Relaxed structures: Pm-3m YZn(111) on Fm-3m SrS(100)

5 cells of YZn(111) on 6 of SrS(100), with [1-21] along [011]; the film is strained by +1.8% and −2.1% in the plane and +0.2% along its normal. The learned potential PET-MAD placed the film on the substrate, for up to three pairs of terminations. DFT then relaxed up to 6 Å on each side of the interface, with the rest of the substrate held and the rest of the film rigid, and the same atoms of each slab alone.

The interface (36 S, 36 Sr, 30 Y and 30 Zn atoms), relaxed in r2SCAN+rVV10:
132
Lattice="-8.5205 0 0 -4.2603 -12.7808 0 0 0 43.2" pbc="T T F"
S -12.777 -12.777 7.331
S -8.517 -12.777 7.331
S -8.517 -8.517 7.331
S -4.257 -8.517 7.331
S -8.517 -4.257 7.331
S -4.257 -4.257 7.331
Sr -10.647 -10.648 7.377
Sr -6.387 -10.648 7.377
Sr -10.647 -6.388 7.377
Sr -6.387 -6.388 7.377
Sr -6.387 -2.128 7.377
Sr -2.126 -2.128 7.377
Sr -12.776 -12.777 10.319
Sr -8.516 -12.777 10.319
S -10.648 -10.646 10.335
S -6.387 -10.646 10.335
Sr -8.516 -8.517 10.319
Sr -4.255 -8.517 10.319
S -10.648 -6.386 10.335
S -6.387 -6.386 10.335
Sr -8.516 -4.256 10.319
Sr -4.255 -4.256 10.319
S -6.387 -2.126 10.335
S -2.127 -2.126 10.335
Sr -10.651 -10.651 13.341
Sr -6.39 -10.651 13.341
S -8.52 -8.521 13.341
S -4.26 -8.521 13.341
Sr -6.39 -6.39 13.341
Sr -2.13 -6.39 13.341
S -8.521 -4.26 13.341
S -4.26 -4.26 13.341
Sr -6.39 -2.13 13.341
Sr -2.13 -2.13 13.341
S -4.26 0 13.341
S 0 0 13.341
S -10.651 -10.651 16.354
S -6.39 -10.651 16.354
Sr -8.52 -8.521 16.354
Sr -4.26 -8.521 16.354
S -6.39 -6.39 16.354
S -2.13 -6.39 16.354
Sr -8.521 -4.26 16.354
Sr -4.26 -4.26 16.354
S -6.39 -2.13 16.354
S -2.13 -2.13 16.354
Sr -4.26 0 16.354
Sr 0 0 16.354
Sr -10.651 -10.673 19.349
S -4.242 -8.53 19.346
Sr -2.133 -6.396 19.301
S -4.239 -4.258 19.343
Sr -2.132 -2.116 19.344
Sr -6.393 -10.643 19.384
S -8.543 -8.527 19.363
Sr -6.392 -6.394 19.366
S -8.545 -4.262 19.355
Sr -6.392 -2.147 19.384
S -4.261 -0.003 19.402
S -0.002 -0.006 19.399
Sr -4.226 -8.489 22.317
S -6.376 -6.385 22.314
S -2.145 -6.4 22.304
Sr -8.575 -4.322 22.332
Sr -4.22 -4.301 22.311
Sr -8.521 -12.773 22.433
S -10.659 -10.735 22.356
S -6.385 -10.511 22.391
Sr -8.567 -8.474 22.351
S -6.391 -2.291 22.392
S -2.136 -2.067 22.351
Sr -8.523 -0.029 22.425
Y -6.39 -9.424 25.017
Y -6.404 -3.45 25.002
Y -10.698 -11.221 25.076
Y -2.224 -6.415 25.056
Y -2.168 -1.625 25.078
Zn -7.925 -6.424 25.892
Zn -7.898 -11.718 25.976
Zn -3.669 -8.88 25.993
Zn -3.684 -3.948 25.993
Zn -7.89 -1.126 25.975
Y -9.156 -8.922 27.04
Y -5.093 -6.431 26.961
Y -5.001 -11.592 27.114
Y -9.164 -3.932 27.05
Y -4.993 -1.27 27.1
Zn -6.338 -8.973 28.037
Zn -6.331 -3.886 28.026
Zn -10.635 -11.548 28.083
Zn -2.174 -6.436 28.057
Zn -2.125 -1.318 28.088
Y -3.519 -8.981 29.048
Y -7.789 -11.513 29.077
Y -7.809 -6.425 29.088
Y -3.517 -3.874 29.053
Y -7.791 -1.341 29.077
Zn -4.938 -6.43 30.029
Zn -4.946 -11.55 30.107
Zn -9.229 -8.975 30.085
Zn -9.226 -3.883 30.094
Zn -4.944 -1.31 30.098
Y -10.606 -11.539 31.102
Y -6.346 -8.982 31.102
Y -10.606 -6.426 31.102
Y -6.346 -3.87 31.102
Y -2.086 -1.314 31.102
Zn -7.755 -11.537 32.129
Zn -3.495 -8.981 32.129
Zn -7.755 -6.425 32.129
Zn -3.495 -3.869 32.129
Zn -7.755 -1.312 32.129
Y -4.914 -11.54 33.118
Y -9.174 -8.983 33.118
Y -4.914 -6.427 33.118
Y -9.175 -3.871 33.118
Y -4.914 -1.315 33.118
Zn -10.592 -11.536 34.295
Zn -6.332 -8.98 34.295
Zn -10.592 -6.423 34.295
Zn -6.332 -3.867 34.295
Zn -2.072 -1.311 34.295
Y -7.727 -11.538 35.221
Y -3.466 -8.982 35.221
Y -7.727 -6.426 35.221
Y -3.466 -3.869 35.221
Y -7.727 -1.313 35.221
Zn -4.821 -11.539 35.865
Zn -9.082 -8.983 35.865
Zn -4.821 -6.427 35.865
Zn -9.082 -3.87 35.865
Zn -4.822 -1.314 35.865

The strained slab of Pm-3m YZn(111) alone (30 Y and 30 Zn atoms), relaxed in r2SCAN+rVV10:
60
Lattice="-8.5205 0 0 -4.2603 -12.7808 0 0 0 24" pbc="T T F"
Y -10.705 -11.549 6.6
Y -6.46 -8.991 6.601
Y -2.186 -6.441 6.599
Y -6.453 -3.894 6.6
Y -2.195 -1.321 6.6
Zn -7.882 -11.542 7.53
Zn -3.626 -8.987 7.521
Zn -7.884 -6.431 7.532
Zn -3.623 -3.876 7.523
Zn -7.884 -1.318 7.521
Y -4.999 -11.552 8.591
Y -9.271 -8.998 8.598
Y -4.999 -6.441 8.596
Y -9.267 -3.88 8.592
Y -5.008 -1.333 8.593
Zn -10.664 -11.557 9.602
Zn -6.406 -8.999 9.6
Zn -10.662 -6.438 9.601
Zn -6.407 -3.887 9.602
Zn -2.147 -1.326 9.6
Y -7.813 -11.55 10.634
Y -3.555 -8.993 10.637
Y -7.813 -6.438 10.635
Y -3.554 -3.878 10.636
Y -7.817 -1.325 10.635
Zn -4.971 -11.552 11.613
Zn -9.231 -8.997 11.615
Zn -4.971 -6.438 11.615
Zn -9.231 -3.885 11.612
Zn -4.972 -1.325 11.612
Y -10.631 -11.548 12.65
Y -6.371 -8.992 12.65
Y -10.631 -6.436 12.65
Y -6.371 -3.88 12.65
Y -2.111 -1.324 12.65
Zn -7.78 -11.547 13.677
Zn -3.52 -8.991 13.677
Zn -7.78 -6.434 13.677
Zn -3.52 -3.878 13.677
Zn -7.78 -1.322 13.677
Y -4.939 -11.549 14.666
Y -9.2 -8.993 14.666
Y -4.939 -6.437 14.666
Y -9.2 -3.881 14.666
Y -4.939 -1.325 14.666
Zn -10.617 -11.546 15.844
Zn -6.357 -8.989 15.844
Zn -10.617 -6.433 15.844
Zn -6.357 -3.877 15.844
Zn -2.097 -1.321 15.844
Y -7.752 -11.548 16.769
Y -3.491 -8.992 16.769
Y -7.752 -6.435 16.769
Y -3.491 -3.879 16.769
Y -7.752 -1.323 16.769
Zn -4.847 -11.549 17.414
Zn -9.107 -8.993 17.414
Zn -4.847 -6.436 17.414
Zn -9.107 -3.88 17.414
Zn -4.847 -1.324 17.414

The interface (36 S, 36 Sr, 30 Y and 30 Zn atoms), relaxed in r2SCAN+rVV10:
132
Lattice="-8.5205 0 0 -4.2603 -12.7808 0 0 0 43.2" pbc="T T F"
S -12.777 -12.777 7.488
S -8.517 -12.777 7.488
Sr -10.647 -10.648 7.534
Sr -6.387 -10.648 7.534
S -8.517 -8.517 7.488
S -4.257 -8.517 7.488
Sr -10.647 -6.388 7.534
Sr -6.387 -6.388 7.534
S -8.517 -4.257 7.488
S -4.257 -4.257 7.488
Sr -6.387 -2.128 7.534
Sr -2.126 -2.128 7.534
Sr -12.776 -12.777 10.475
Sr -8.516 -12.777 10.475
S -10.648 -10.646 10.491
S -6.387 -10.646 10.491
Sr -8.516 -8.517 10.475
Sr -4.255 -8.517 10.475
S -10.648 -6.386 10.491
S -6.387 -6.386 10.491
Sr -8.516 -4.256 10.475
Sr -4.255 -4.256 10.475
S -6.387 -2.126 10.491
S -2.127 -2.126 10.491
Sr -10.651 -10.651 13.498
Sr -6.39 -10.651 13.498
S -8.52 -8.521 13.498
S -4.26 -8.521 13.498
Sr -6.39 -6.39 13.498
Sr -2.13 -6.39 13.498
S -8.521 -4.26 13.498
S -4.26 -4.26 13.498
Sr -6.39 -2.13 13.498
Sr -2.13 -2.13 13.498
S -4.26 0 13.498
S 0 0 13.498
S -10.651 -10.651 16.51
S -6.39 -10.651 16.51
Sr -8.52 -8.521 16.51
Sr -4.26 -8.521 16.51
S -6.39 -6.39 16.51
S -2.13 -6.39 16.51
Sr -8.521 -4.26 16.51
Sr -4.26 -4.26 16.51
S -6.39 -2.13 16.51
S -2.13 -2.13 16.51
Sr -4.26 0 16.51
Sr 0 0 16.51
S -8.518 -12.773 19.5
Sr -10.679 -10.656 19.515
Sr -6.342 -10.646 19.508
S -8.524 -8.521 19.471
S -4.24 -8.522 19.536
Sr -6.341 -6.398 19.508
Sr -2.16 -6.387 19.513
S -8.519 -4.269 19.495
S -4.25 -4.237 19.545
Sr -6.381 -2.137 19.536
Sr -2.122 -2.126 19.537
S -8.511 -0.026 19.545
Sr -8.476 -12.643 22.419
Sr -8.529 -8.52 22.352
Sr -8.477 -4.4 22.409
S -10.675 -10.689 22.545
S -6.339 -10.59 22.487
S -6.337 -6.45 22.486
S -2.154 -6.357 22.538
Sr -4.209 -4.146 22.608
S -6.396 -2.22 22.63
S -2.134 -2.049 22.636
Sr -8.469 -0.121 22.603
Sr -4.205 -8.524 22.669
Zn -5.585 -11.005 24.83
Zn -5.573 -6.066 24.833
Zn -1.399 -3.182 24.855
Zn -5.661 -1.105 24.853
Zn -9.773 -8.547 25.081
Y -10.993 -11.116 25.378
Y -2.454 -5.962 25.369
Y -6.966 -3.513 25.622
Y -2.706 -0.777 25.622
Y -6.891 -8.535 25.698
Zn -3.92 -8.536 26.192
Zn -3.996 -3.404 26.205
Zn -8.259 -0.898 26.214
Zn -8.211 -11.004 26.537
Zn -8.201 -6.068 26.555
Y -5.343 -11.087 27.598
Y -5.333 -5.987 27.598
Y -1.226 -3.385 27.609
Y -5.484 -0.909 27.607
Y -9.745 -8.538 27.734
Zn -11.091 -11.127 28.621
Zn -6.879 -8.54 28.648
Zn -2.565 -5.952 28.62
Zn -6.89 -3.451 28.641
Zn -2.629 -0.851 28.643
Y -8.222 -11.106 29.633
Y -4.011 -8.541 29.621
Y -8.219 -5.973 29.638
Y -4.005 -3.421 29.609
Y -8.264 -0.879 29.604
Zn -5.384 -11.092 30.667
Zn -9.644 -8.536 30.667
Zn -5.384 -5.98 30.667
Zn -9.644 -3.424 30.667
Zn -5.384 -0.868 30.667
Y -11.057 -11.093 31.671
Y -6.796 -8.537 31.671
Y -2.536 -5.981 31.671
Y -6.796 -3.425 31.671
Y -2.536 -0.869 31.671
Zn -8.208 -11.091 32.723
Zn -3.948 -8.535 32.723
Zn -8.208 -5.979 32.723
Zn -3.948 -3.422 32.723
Zn -8.208 -0.866 32.723
Y -5.359 -11.092 33.747
Y -9.62 -8.536 33.747
Y -5.359 -5.98 33.747
Y -9.62 -3.424 33.747
Y -5.359 -0.867 33.747
Zn -11.024 -11.094 34.794
Zn -6.763 -8.538 34.794
Zn -2.503 -5.981 34.794
Zn -6.763 -3.425 34.794
Zn -2.503 -0.869 34.794
Y -8.19 -11.091 35.687
Y -3.93 -8.534 35.687
Y -8.19 -5.978 35.687
Y -3.93 -3.422 35.687
Y -8.19 -0.866 35.687

The strained slab of Pm-3m YZn(111) alone (30 Y and 30 Zn atoms), relaxed in r2SCAN+rVV10:
60
Lattice="-8.5205 0 0 -4.2603 -12.7808 0 0 0 24" pbc="T T F"
Zn -5.444 -11.029 6.586
Zn -9.83 -8.542 6.591
Zn -5.434 -6.053 6.586
Zn -1.261 -3.317 6.593
Zn -5.528 -0.978 6.592
Y -11.06 -11.148 7.279
Y -6.92 -8.536 7.276
Y -2.532 -5.928 7.277
Y -6.877 -3.522 7.279
Y -2.621 -0.777 7.277
Zn -3.987 -8.54 7.97
Zn -3.987 -3.392 8.06
Zn -8.249 -0.914 8.055
Zn -8.241 -11.067 8.216
Zn -8.239 -6.017 8.226
Y -5.363 -11.077 9.348
Y -5.359 -5.995 9.349
Y -9.722 -8.537 9.362
Y -1.163 -3.401 9.357
Y -5.424 -0.891 9.355
Zn -6.851 -8.537 10.328
Zn -6.834 -3.448 10.342
Zn -2.574 -0.848 10.341
Zn -11.069 -11.106 10.361
Zn -2.544 -5.97 10.36
Y -8.227 -11.092 11.38
Y -3.984 -8.538 11.384
Y -8.225 -5.986 11.384
Y -3.978 -3.423 11.377
Y -8.237 -0.874 11.379
Zn -5.379 -11.09 12.395
Zn -9.639 -8.534 12.395
Zn -5.379 -5.978 12.395
Zn -9.639 -3.422 12.395
Zn -5.379 -0.866 12.395
Y -11.052 -11.091 13.398
Y -6.792 -8.535 13.398
Y -2.531 -5.979 13.398
Y -6.792 -3.423 13.398
Y -2.531 -0.867 13.398
Zn -8.204 -11.089 14.451
Zn -3.943 -8.533 14.451
Zn -8.204 -5.976 14.451
Zn -3.943 -3.42 14.451
Zn -8.204 -0.864 14.451
Y -5.355 -11.09 15.475
Y -9.615 -8.534 15.475
Y -5.355 -5.978 15.475
Y -9.615 -3.422 15.475
Y -5.355 -0.865 15.475
Zn -11.019 -11.092 16.522
Zn -6.759 -8.536 16.522
Zn -2.498 -5.979 16.522
Zn -6.759 -3.423 16.522
Zn -2.498 -0.867 16.522
Y -8.185 -11.088 17.415
Y -3.925 -8.532 17.415
Y -8.185 -5.976 17.415
Y -3.925 -3.42 17.415
Y -8.185 -0.864 17.415
